Relaxed structures: P6422 TaSi2(10-10) on P21/m V2O5(001)

3 cells of TaSi2(10-10) on 4 of V2O5(001), with [0001] along [100]; the film is strained by −0.7% and −4.6% in the plane and +1.5% along its normal. The learned potential PET-MAD placed the film on the substrate, for up to three pairs of terminations. DFT then relaxed up to 6 Å on each side of the interface, with the rest of the substrate held and the rest of the film rigid, and the same atoms of each slab alone.

The interface (120 O, 54 Si, 27 Ta and 48 V atoms), relaxed in r2SCAN+rVV10:
249
Lattice="0 6.2482 0 -14.1961 0 0 0 0 48" pbc="T T F"
O -11.531 1.88 7.341
O -7.982 1.88 7.341
O -4.433 1.88 7.341
O -0.884 1.88 7.341
O -11.536 5.883 8.723
O -7.987 5.883 8.723
O -4.438 5.883 8.723
O -0.889 5.883 8.723
V -11.533 1.484 8.845
V -7.984 1.484 8.845
V -4.435 1.484 8.845
V -0.886 1.484 8.845
O -13.311 1.509 9.457
O -9.762 1.509 9.457
O -6.213 1.509 9.457
O -2.664 1.509 9.457
O -11.537 3.382 9.587
O -7.988 3.382 9.587
O -4.439 3.382 9.587
O -0.889 3.382 9.587
V -11.537 4.907 10.143
V -7.988 4.907 10.143
V -4.439 4.907 10.143
V -0.89 4.907 10.143
O -13.311 5.21 10.604
O -9.762 5.21 10.604
O -6.213 5.21 10.604
O -2.664 5.21 10.604
O -11.537 0.82 11.085
O -7.989 0.82 11.085
O -4.439 0.82 11.085
O -0.89 0.82 11.085
V -13.312 1.134 11.531
V -9.764 1.134 11.531
V -6.215 1.134 11.531
V -2.665 1.134 11.531
O -13.311 2.663 12.06
O -9.762 2.663 12.06
O -6.213 2.663 12.06
O -2.664 2.663 12.06
O -11.537 4.529 12.232
O -7.988 4.529 12.232
O -4.439 4.529 12.232
O -0.89 4.529 12.232
V -13.312 4.567 12.836
V -9.763 4.567 12.836
V -6.214 4.567 12.836
V -2.665 4.567 12.836
O -13.309 0.152 12.962
O -9.76 0.152 12.962
O -6.211 0.152 12.962
O -2.662 0.152 12.962
O -11.534 1.953 14.333
O -7.985 1.953 14.333
O -4.436 1.953 14.333
O -0.887 1.953 14.333
O -13.309 4.147 14.343
O -9.76 4.147 14.343
O -6.211 4.147 14.343
O -2.662 4.147 14.343
O -11.534 5.948 15.714
O -7.985 5.948 15.714
O -4.436 5.948 15.714
O -0.887 5.948 15.714
V -11.534 1.554 15.858
V -7.985 1.554 15.858
V -4.436 1.554 15.858
V -0.887 1.554 15.858
O -13.309 1.559 16.458
O -9.76 1.559 16.458
O -6.211 1.559 16.458
O -2.662 1.559 16.458
O -11.534 3.425 16.612
O -7.985 3.425 16.612
O -4.436 3.425 16.612
O -0.887 3.425 16.612
V -11.534 4.974 17.143
V -7.985 4.974 17.143
V -4.436 4.974 17.143
V -0.887 4.974 17.143
O -13.309 5.287 17.614
O -9.76 5.287 17.614
O -6.211 5.287 17.614
O -2.662 5.287 17.614
O -11.534 0.85 18.058
O -7.985 0.85 18.058
O -4.436 0.85 18.058
O -0.887 0.85 18.058
V -13.309 1.163 18.529
V -9.76 1.163 18.529
V -6.211 1.163 18.529
V -2.662 1.163 18.529
O -13.309 2.712 19.06
O -9.76 2.712 19.06
O -6.211 2.712 19.06
O -2.662 2.712 19.06
O -11.534 4.577 19.214
O -7.985 4.577 19.214
O -4.436 4.577 19.214
O -0.887 4.577 19.214
V -13.309 4.583 19.814
V -9.76 4.583 19.814
V -6.211 4.583 19.814
V -2.662 4.583 19.814
O -13.309 0.189 19.959
O -9.76 0.189 19.959
O -6.211 0.189 19.959
O -2.662 0.189 19.959
O -11.534 1.99 21.329
O -7.985 1.99 21.329
O -4.436 1.99 21.329
O -0.887 1.99 21.329
O -13.309 4.184 21.34
O -9.76 4.184 21.34
O -6.211 4.184 21.34
O -2.662 4.184 21.34
O -0.907 5.979 22.711
V -4.429 1.62 22.842
V -11.539 1.667 22.85
O -11.565 6.014 22.832
O -7.993 5.998 22.753
O -4.386 5.96 22.756
V -7.969 1.694 22.854
V -0.904 1.714 22.858
O -13.339 1.53 23.505
O -6.198 1.549 23.463
O -9.761 1.577 23.497
O -2.645 1.561 23.519
O -4.43 3.426 23.582
O -11.564 3.451 23.605
O -7.986 3.474 23.614
O -0.876 3.466 23.599
V -7.99 5.048 24.114
V -4.406 4.969 24.12
V -0.903 5.061 24.07
V -11.569 4.99 24.169
O -9.763 5.303 24.716
O -6.206 5.267 24.706
O -13.378 5.245 24.773
O -2.621 5.185 24.766
O -7.949 0.82 25.148
O -4.421 0.81 25.063
O -0.94 0.713 25.199
O -11.538 0.909 25.25
V -13.335 1.09 25.415
V -9.761 1.164 25.427
V -6.194 1.069 25.468
V -2.69 1.054 25.506
O -13.411 2.675 25.958
O -6.274 2.694 25.999
O -9.721 2.753 26.021
O -2.643 2.618 26.116
O -4.444 4.503 26.115
O -11.554 4.637 26.155
O -7.963 4.653 26.305
V -6.208 4.35 26.535
V -9.78 4.466 26.571
O -0.928 4.515 26.627
V -13.297 4.329 26.683
V -2.684 4.364 26.704
O -13.379 0.17 27.197
O -9.622 0.294 27.171
O -5.821 0.372 27.212
O -3.008 0.095 27.259
O -12.841 3.594 28.235
O -6.015 4.04 28.266
O -10.09 4.147 28.271
O -3.035 3.793 28.408
Ta -4.421 0.492 28.572
Ta -13.808 0.509 28.993
Ta -9.197 0.62 28.993
Si -3.384 2.599 29.514
Si -12.876 2.758 29.669
Si -5.606 4.808 29.683
Si -8.13 2.669 29.804
Si -10.206 4.717 29.828
Si -0.751 4.788 29.921
Si -2.038 0.6 30.116
Si -11.511 0.585 30.158
Si -6.832 0.601 30.208
Ta -5.643 2.665 31.134
Ta -3.223 4.737 31.062
Ta -10.431 2.643 31.24
Ta -0.942 2.652 31.152
Ta -7.903 4.744 31.184
Ta -12.603 4.75 31.239
Si -13.907 0.568 31.915
Si -9.141 0.581 31.922
Si -4.414 0.575 31.878
Si -3.317 2.654 32.519
Si -12.807 2.643 32.588
Si -8.06 2.649 32.576
Si -10.234 4.744 32.617
Si -0.786 4.743 32.578
Si -5.512 4.751 32.558
Ta -11.521 0.573 33.197
Ta -6.779 0.571 33.205
Ta -2.064 0.577 33.197
Si -10.283 2.653 33.91
Si -5.546 2.661 33.864
Si -0.823 2.657 33.884
Si -12.758 4.736 33.901
Si -8.02 4.735 33.896
Si -3.287 4.73 33.858
Si -13.889 0.575 34.545
Si -9.149 0.571 34.546
Si -4.419 0.573 34.522
Ta -12.699 2.663 35.328
Ta -7.967 2.663 35.328
Ta -3.235 2.663 35.328
Ta -10.335 4.732 35.331
Ta -5.603 4.732 35.331
Ta -0.871 4.732 35.331
Si -11.519 0.573 36.107
Si -6.787 0.573 36.107
Si -2.055 0.573 36.107
Si -10.373 2.644 36.743
Si -5.641 2.644 36.743
Si -0.909 2.644 36.743
Si -12.661 4.748 36.742
Si -7.929 4.748 36.742
Si -3.197 4.748 36.742
Ta -13.886 0.571 37.394
Ta -9.154 0.571 37.394
Ta -4.421 0.571 37.394
Si -12.605 2.64 38.035
Si -7.873 2.64 38.035
Si -3.141 2.64 38.035
Si -10.431 4.75 38.037
Si -5.699 4.75 38.037
Si -0.967 4.75 38.037
Si -11.516 0.57 38.92
Si -6.784 0.57 38.92
Si -2.052 0.57 38.92
Ta -10.255 2.689 39.461
Ta -5.523 2.689 39.461
Ta -0.791 2.689 39.461
Ta -12.781 4.699 39.458
Ta -8.049 4.699 39.458
Ta -3.317 4.699 39.458
Si -13.886 0.567 40.272
Si -9.154 0.567 40.272
Si -4.421 0.567 40.272
Si -12.49 2.428 40.733
Si -7.758 2.428 40.733
Si -3.026 2.428 40.733
Si -10.55 4.96 40.737
Si -5.818 4.96 40.737
Si -1.086 4.96 40.737

The strained slab of P6422 TaSi2(10-10) alone (54 Si and 27 Ta atoms), relaxed in r2SCAN+rVV10:
81
Lattice="0 6.2482 0 -14.1961 0 0 0 0 25.6" pbc="T T F"
Ta -13.906 0.582 7.035
Ta -9.174 0.582 7.035
Ta -4.442 0.582 7.035
Si -12.87 2.778 7.333
Si -8.138 2.778 7.333
Si -3.406 2.778 7.334
Si -10.205 4.631 7.329
Si -5.473 4.631 7.329
Si -0.741 4.631 7.329
Si -11.54 0.582 8.042
Si -6.808 0.582 8.042
Si -2.076 0.582 8.042
Ta -10.379 2.663 8.902
Ta -5.647 2.663 8.902
Ta -0.915 2.663 8.902
Ta -12.702 4.75 8.903
Ta -7.97 4.75 8.903
Ta -3.238 4.75 8.903
Si -13.907 0.582 9.701
Si -9.175 0.582 9.701
Si -4.443 0.582 9.701
Si -12.789 2.655 10.296
Si -8.057 2.655 10.296
Si -3.325 2.655 10.296
Si -10.292 4.757 10.296
Si -5.56 4.757 10.296
Si -0.828 4.757 10.296
Ta -11.542 0.582 11
Ta -6.809 0.582 11
Ta -2.077 0.582 11
Si -10.293 2.677 11.622
Si -5.561 2.677 11.622
Si -0.829 2.677 11.623
Si -12.79 4.735 11.622
Si -8.058 4.735 11.622
Si -3.326 4.735 11.622
Si -13.908 0.582 12.311
Si -9.176 0.582 12.311
Si -4.444 0.582 12.311
Ta -12.723 2.671 13.076
Ta -7.991 2.671 13.076
Ta -3.259 2.671 13.076
Ta -10.359 4.74 13.079
Ta -5.627 4.74 13.079
Ta -0.895 4.74 13.079
Si -11.543 0.582 13.855
Si -6.811 0.582 13.855
Si -2.079 0.582 13.855
Si -10.397 2.653 14.491
Si -5.665 2.653 14.491
Si -0.933 2.653 14.491
Si -12.685 4.757 14.49
Si -7.952 4.757 14.49
Si -3.22 4.757 14.49
Ta -13.909 0.58 15.142
Ta -9.177 0.58 15.142
Ta -4.445 0.58 15.142
Si -12.629 2.648 15.783
Si -7.897 2.648 15.783
Si -3.165 2.648 15.783
Si -10.455 4.758 15.785
Si -5.723 4.758 15.785
Si -0.991 4.758 15.785
Si -11.54 0.578 16.668
Si -6.808 0.578 16.668
Si -2.076 0.578 16.668
Ta -10.279 2.697 17.209
Ta -5.547 2.697 17.209
Ta -0.815 2.697 17.209
Ta -12.805 4.707 17.206
Ta -8.073 4.707 17.206
Ta -3.341 4.707 17.206
Si -13.91 0.576 18.02
Si -9.178 0.576 18.02
Si -4.445 0.576 18.02
Si -12.514 2.437 18.481
Si -7.782 2.437 18.481
Si -3.05 2.437 18.481
Si -10.573 4.969 18.485
Si -5.841 4.969 18.485
Si -1.109 4.969 18.485

The interface (120 O, 54 Si, 27 Ta and 48 V atoms), relaxed in r2SCAN+rVV10:
249
Lattice="0 6.2482 0 -14.1961 0 0 0 0 48" pbc="T T F"
O -11.531 1.88 6.985
O -7.982 1.88 6.985
O -4.433 1.88 6.985
O -0.884 1.88 6.985
O -11.536 5.883 8.367
O -7.987 5.883 8.367
O -4.438 5.883 8.367
O -0.889 5.883 8.367
V -11.533 1.484 8.489
V -7.984 1.484 8.489
V -4.435 1.484 8.489
V -0.886 1.484 8.489
O -13.311 1.509 9.102
O -9.762 1.509 9.102
O -6.213 1.509 9.102
O -2.664 1.509 9.102
O -11.537 3.382 9.231
O -7.988 3.382 9.231
O -4.439 3.382 9.231
O -0.889 3.382 9.231
V -11.537 4.907 9.787
V -7.988 4.907 9.787
V -4.439 4.907 9.787
V -0.89 4.907 9.787
O -13.311 5.21 10.248
O -9.762 5.21 10.248
O -6.213 5.21 10.248
O -2.664 5.21 10.248
O -11.537 0.82 10.73
O -7.989 0.82 10.73
O -4.439 0.82 10.73
O -0.89 0.82 10.73
V -13.312 1.134 11.175
V -9.764 1.134 11.175
V -6.215 1.134 11.175
V -2.665 1.134 11.175
O -13.311 2.663 11.704
O -9.762 2.663 11.704
O -6.213 2.663 11.704
O -2.664 2.663 11.704
O -11.537 4.529 11.876
O -7.988 4.529 11.876
O -4.439 4.529 11.876
O -0.89 4.529 11.876
V -13.312 4.567 12.48
V -9.763 4.567 12.48
V -6.214 4.567 12.48
V -2.665 4.567 12.48
O -13.309 0.152 12.607
O -9.76 0.152 12.607
O -6.211 0.152 12.607
O -2.662 0.152 12.607
O -11.534 1.953 13.977
O -7.985 1.953 13.977
O -4.436 1.953 13.977
O -0.887 1.953 13.977
O -13.309 4.147 13.987
O -9.76 4.147 13.987
O -6.211 4.147 13.987
O -2.662 4.147 13.987
O -11.534 5.948 15.358
O -7.985 5.948 15.358
O -4.436 5.948 15.358
O -0.887 5.948 15.358
V -11.534 1.554 15.502
V -7.985 1.554 15.502
V -4.436 1.554 15.502
V -0.887 1.554 15.502
O -13.309 1.559 16.102
O -9.76 1.559 16.102
O -6.211 1.559 16.102
O -2.662 1.559 16.102
O -11.534 3.425 16.256
O -7.985 3.425 16.256
O -4.436 3.425 16.256
O -0.887 3.425 16.256
V -11.534 4.974 16.788
V -7.985 4.974 16.788
V -4.436 4.974 16.788
V -0.887 4.974 16.788
O -13.309 5.287 17.259
O -9.76 5.287 17.259
O -6.211 5.287 17.259
O -2.662 5.287 17.259
O -11.534 0.85 17.702
O -7.985 0.85 17.702
O -4.436 0.85 17.702
O -0.887 0.85 17.702
V -13.309 1.163 18.173
V -9.76 1.163 18.173
V -6.211 1.163 18.173
V -2.662 1.163 18.173
O -13.309 2.712 18.704
O -9.76 2.712 18.704
O -6.211 2.712 18.704
O -2.662 2.712 18.704
O -11.534 4.577 18.859
O -7.985 4.577 18.859
O -4.436 4.577 18.859
O -0.887 4.577 18.859
V -13.309 4.583 19.459
V -9.76 4.583 19.459
V -6.211 4.583 19.459
V -2.662 4.583 19.459
O -13.309 0.189 19.603
O -9.76 0.189 19.603
O -6.211 0.189 19.603
O -2.662 0.189 19.603
O -11.534 1.99 20.974
O -7.985 1.99 20.974
O -4.436 1.99 20.974
O -0.887 1.99 20.974
O -13.309 4.184 20.984
O -9.76 4.184 20.984
O -6.211 4.184 20.984
O -2.662 4.184 20.984
O -0.887 5.958 22.299
O -11.554 5.98 22.41
O -7.985 6 22.359
O -4.418 5.979 22.413
V -11.554 1.63 22.49
V -4.416 1.629 22.49
V -7.985 1.702 22.503
V -0.888 1.705 22.503
O -13.329 1.551 23.102
O -9.771 1.601 23.092
O -6.199 1.602 23.094
O -2.641 1.551 23.102
O -11.549 3.452 23.24
O -7.985 3.498 23.243
O -4.419 3.452 23.242
O -0.889 3.469 23.24
V -7.985 5.073 23.735
V -0.888 5.073 23.678
V -11.54 4.992 23.783
V -4.429 4.991 23.787
O -9.74 5.285 24.321
O -6.23 5.282 24.323
O -13.358 5.21 24.363
O -2.613 5.215 24.363
O -0.887 0.741 24.731
O -11.542 0.904 24.734
O -4.428 0.903 24.737
O -7.984 0.951 24.702
V -9.761 1.328 25.125
V -6.209 1.326 25.124
V -13.308 1.124 25.179
V -2.663 1.124 25.184
O -13.366 2.669 25.691
O -2.607 2.67 25.7
O -9.747 2.828 25.791
O -6.225 2.824 25.788
O -11.534 4.637 25.77
O -4.437 4.637 25.777
O -7.988 4.693 26.033
O -0.886 4.524 26.284
V -9.783 4.75 26.325
V -6.196 4.753 26.327
V -13.287 4.545 26.391
V -2.678 4.543 26.39
O -9.77 0.333 26.535
O -6.199 0.328 26.54
O -13.271 0.123 26.647
O -2.695 0.128 26.649
O -12.92 3.827 27.95
O -3.05 3.858 27.96
O -10.085 4.68 28.04
O -5.867 4.657 28.037
Si -12.935 3.087 29.438
Si -3.424 3.12 29.404
Si -5.461 5.407 29.465
Si -10.142 5.454 29.509
Si -8.152 2.954 29.722
Si -0.727 5.566 29.726
Si -11.555 1.134 29.995
Si -6.769 1.07 30.092
Si -2.14 1.188 30.071
Ta -10.43 3.247 30.938
Ta -5.671 3.232 30.931
Ta -0.946 3.289 30.922
Ta -7.932 5.21 30.95
Ta -12.644 5.254 30.937
Ta -3.212 5.26 30.924
Si -13.929 1.137 31.562
Si -9.153 1.113 31.559
Si -4.444 1.121 31.625
Si -12.826 3.194 32.339
Si -3.354 3.192 32.323
Si -5.527 5.298 32.336
Si -0.789 5.327 32.348
Si -8.092 3.163 32.353
Si -10.252 5.301 32.356
Ta -11.542 1.124 32.935
Ta -6.809 1.11 32.996
Ta -2.074 1.134 32.987
Si -10.311 3.202 33.641
Si -5.575 3.208 33.632
Si -0.839 3.217 33.625
Si -12.768 5.289 33.638
Si -8.043 5.274 33.634
Si -3.303 5.282 33.629
Si -13.902 1.124 34.272
Si -9.18 1.119 34.274
Si -4.44 1.12 34.276
Ta -12.721 3.21 35.087
Ta -7.989 3.21 35.087
Ta -3.257 3.21 35.087
Ta -10.357 5.279 35.09
Ta -5.625 5.279 35.09
Ta -0.893 5.279 35.09
Si -11.541 1.121 35.861
Si -6.808 1.121 35.861
Si -2.076 1.121 35.861
Si -10.414 3.212 36.517
Si -5.682 3.212 36.517
Si -0.95 3.212 36.517
Si -12.663 5.277 36.515
Si -7.931 5.277 36.515
Si -3.199 5.277 36.515
Ta -13.907 1.118 37.136
Ta -9.175 1.118 37.136
Ta -4.443 1.118 37.136
Si -12.7 3.199 37.868
Si -7.968 3.199 37.868
Si -3.236 3.199 37.868
Si -10.383 5.29 37.867
Si -5.651 5.29 37.867
Si -0.919 5.29 37.867
Si -11.538 1.121 38.429
Si -6.806 1.121 38.429
Si -2.074 1.121 38.429
Ta -10.377 3.187 39.245
Ta -5.645 3.187 39.245
Ta -0.913 3.187 39.245
Ta -12.702 5.302 39.243
Ta -7.97 5.302 39.243
Ta -3.238 5.302 39.243
Si -13.909 1.119 40.118
Si -9.177 1.119 40.118
Si -4.445 1.119 40.118
Si -12.674 3.29 40.772
Si -7.942 3.29 40.772
Si -3.21 3.29 40.772
Si -10.41 5.194 40.778
Si -5.678 5.194 40.778
Si -0.946 5.194 40.778
Ta -11.546 1.117 41.062
Ta -6.814 1.117 41.062
Ta -2.081 1.117 41.062

The strained slab of P6422 TaSi2(10-10) alone (54 Si and 27 Ta atoms), relaxed in r2SCAN+rVV10:
81
Lattice="0 6.2482 0 -14.1961 0 0 0 0 25.6" pbc="T T F"
Si -12.908 2.92 7.014
Si -8.176 2.92 7.014
Si -3.444 2.92 7.014
Si -10.164 5.491 7.015
Si -5.432 5.491 7.015
Si -0.7 5.49 7.015
Si -11.536 1.08 7.558
Si -6.805 1.081 7.558
Si -2.072 1.08 7.558
Ta -10.428 3.221 8.338
Ta -5.696 3.221 8.338
Ta -0.964 3.221 8.337
Ta -12.644 5.188 8.337
Ta -7.912 5.188 8.337
Ta -3.18 5.188 8.337
Si -13.902 1.08 8.973
Si -9.171 1.08 8.974
Si -4.438 1.08 8.974
Si -12.817 3.136 9.753
Si -8.085 3.136 9.753
Si -3.352 3.136 9.753
Si -10.256 5.272 9.754
Si -5.524 5.272 9.754
Si -0.792 5.272 9.754
Ta -11.536 1.08 10.43
Ta -6.804 1.08 10.43
Ta -2.072 1.08 10.43
Si -10.299 3.167 11.058
Si -5.567 3.168 11.058
Si -0.835 3.167 11.058
Si -12.773 5.24 11.058
Si -8.041 5.24 11.058
Si -3.309 5.24 11.058
Si -13.903 1.079 11.718
Si -9.171 1.079 11.718
Si -4.439 1.079 11.718
Ta -12.718 3.169 12.514
Ta -7.986 3.169 12.514
Ta -3.254 3.169 12.514
Ta -10.354 5.238 12.517
Ta -5.622 5.238 12.517
Ta -0.89 5.238 12.517
Si -11.537 1.079 13.289
Si -6.805 1.079 13.289
Si -2.073 1.079 13.289
Si -10.411 3.17 13.944
Si -5.679 3.17 13.944
Si -0.947 3.17 13.944
Si -12.66 5.235 13.942
Si -7.928 5.235 13.942
Si -3.196 5.235 13.942
Ta -13.904 1.076 14.563
Ta -9.172 1.076 14.563
Ta -4.44 1.076 14.563
Si -12.697 3.157 15.295
Si -7.965 3.157 15.295
Si -3.232 3.157 15.295
Si -10.38 5.248 15.294
Si -5.648 5.248 15.294
Si -0.916 5.248 15.294
Si -11.535 1.079 15.856
Si -6.803 1.079 15.856
Si -2.071 1.079 15.856
Ta -10.374 3.145 16.672
Ta -5.642 3.145 16.672
Ta -0.91 3.145 16.672
Ta -12.699 5.26 16.67
Ta -7.967 5.26 16.67
Ta -3.235 5.26 16.67
Si -13.906 1.077 17.545
Si -9.174 1.077 17.545
Si -4.442 1.077 17.545
Si -12.671 3.248 18.199
Si -7.939 3.248 18.199
Si -3.207 3.248 18.199
Si -10.407 5.153 18.205
Si -5.675 5.153 18.205
Si -0.943 5.153 18.205
Ta -11.542 1.075 18.489
Ta -6.81 1.075 18.489
Ta -2.078 1.075 18.489
